Relaxed point defects in TaTe4 (P4/ncc)

Each is one defect in a periodic cell, named by the atoms that it adds and removes. Nearby atoms may have rearranged, and its site needn't be the most stable one. Unless it was free, the lattice is the bulk crystal's, which may come from another functional.

One interstitial S atom (STa24Te96), relaxed in r2SCAN+rVV10 with the lattice free:
121
Lattice="-9.2855 -9.2524 0.0039 -9.3135 9.2804 -0.0675 -0.0277 -27.7214 -20.6487" pbc="T T T"
Te -10.8 -32.191 -20.62
Te -13.872 -30.823 -20.624
Te -9.437 -29.118 -20.617
Te -12.519 -27.759 -20.615
Ta -16.339 -25.364 -19.32
Ta -6.993 -25.356 -19.271
Ta -11.701 -20.683 -19.115
Ta -11.656 -29.98 -18.937
Te -12.645 -22.968 -17.679
Te -9.418 -21.495 -17.473
Te -13.954 -19.958 -17.395
Te -9.404 -30.783 -17.294
Te -10.846 -27.741 -17.259
Te -14.327 -26.277 -17.284
Te -8.987 -24.442 -17.256
Te -15.555 -23.398 -17.309
Te -3.178 -22.989 -17.292
Te -4.621 -19.962 -17.277
Te -10.869 -18.557 -17.323
Te -7.911 -18.112 -17.312
Te -9.062 -15.219 -17.272
Te -7.876 -27.349 -17.246
Te -5.003 -26.289 -17.237
Te -6.158 -23.39 -17.222
Ta -11.733 -20.934 -15.949
Ta -2.357 -20.761 -15.805
Ta -6.988 -25.414 -15.185
S -11.203 -23.311 -15.232
Ta -7.023 -16.169 -15.239
Te -9.783 -20.189 -13.871
Te -10.716 -13.54 -13.861
Te -9.653 -10.702 -13.855
Te -4.32 -21.659 -13.77
Te -13.632 -21.629 -13.772
Te -12.514 -18.856 -13.841
Te -3.26 -18.784 -13.771
Te -15.476 -18.4 -13.807
Te -6.224 -18.431 -13.777
Te -9.207 -17.029 -13.772
Te -14.017 -15.354 -13.805
Te -4.765 -15.332 -13.767
Te -7.771 -13.919 -13.752
Te -9.182 -26.277 -13.688
Te -7.693 -23.199 -13.591
Te -10.537 -23.297 -12.94
Ta -16.224 -16.198 -12.088
Ta -6.995 -16.183 -12.105
Ta -11.619 -20.866 -11.763
Ta -11.63 -11.531 -11.841
Te -7.818 -18.401 -10.413
Te -13.991 -17.048 -10.427
Te -4.762 -17.037 -10.434
Te -9.2 -15.336 -10.425
Te -15.372 -13.98 -10.403
Te -6.159 -13.965 -10.411
Te -9.417 -12.406 -10.351
Te -7.793 -9.158 -10.417
Te -10.724 -18.63 -10.312
Te -12.472 -13.745 -10.341
Te -13.83 -10.669 -10.338
Te -4.532 -10.693 -10.268
Te -10.73 -9.335 -10.345
Te -9.123 -6.106 -10.347
Te -9.383 -21.646 -10.196
Te -3.255 -13.754 -10.177
Ta -6.974 -16.181 -8.93
Ta -6.909 -6.945 -8.909
Ta -11.612 -11.533 -8.661
Ta -2.323 -11.534 -8.558
Te -10.818 -13.789 -7.003
Te -13.871 -12.312 -7.006
Te -9.343 -10.757 -7.01
Te -12.402 -9.268 -7.022
Te -15.368 -8.877 -6.969
Te -14.29 -5.995 -6.972
Te -10.828 -4.522 -6.978
Te -9.367 -1.479 -6.982
Te -8.94 -17.061 -6.892
Te -7.858 -14.181 -6.914
Te -4.575 -12.318 -6.901
Te -3.088 -9.274 -6.92
Te -6.038 -8.918 -6.892
Te -8.934 -7.813 -6.924
Te -4.952 -6.012 -6.908
Te -7.846 -4.93 -6.921
Ta -11.609 -11.524 -5.547
Ta -11.624 -2.261 -5.509
Ta -16.266 -6.884 -4.934
Ta -6.957 -6.91 -4.891
Te -9.619 -12.427 -3.512
Te -10.712 -9.53 -3.525
Te -14.003 -7.661 -3.466
Te -15.479 -4.624 -3.461
Te -3.224 -4.255 -3.52
Te -12.518 -4.241 -3.477
Te -9.634 -3.157 -3.476
Te -13.612 -1.354 -3.482
Te -4.318 -1.359 -3.538
Te -10.727 -0.271 -3.481
Te -7.767 0.115 -3.458
Te -9.241 3.155 -3.47
Te -7.755 -9.166 -3.426
Te -4.703 -7.685 -3.403
Te -9.229 -6.112 -3.44
Te -6.184 -4.643 -3.431
Ta -6.981 -6.902 -1.776
Ta -6.977 2.373 -1.811
Ta -11.624 -2.25 -1.454
Ta -2.331 -2.26 -1.523
Te -15.419 0.164 -0.157
Te -14.106 3.256 -0.159
Te -9.201 -7.76 -0.109
Te -7.856 -4.699 -0.085
Te -4.573 -3.084 -0.075
Te -6.111 0.161 -0.128
Te -9.184 1.517 -0.103
Te -4.769 3.239 -0.111
Te -7.839 4.575 -0.117
Te -10.78 4.807 -0.104
Te -9.431 7.874 -0.104
Te -3.196 -0.025 -0.037
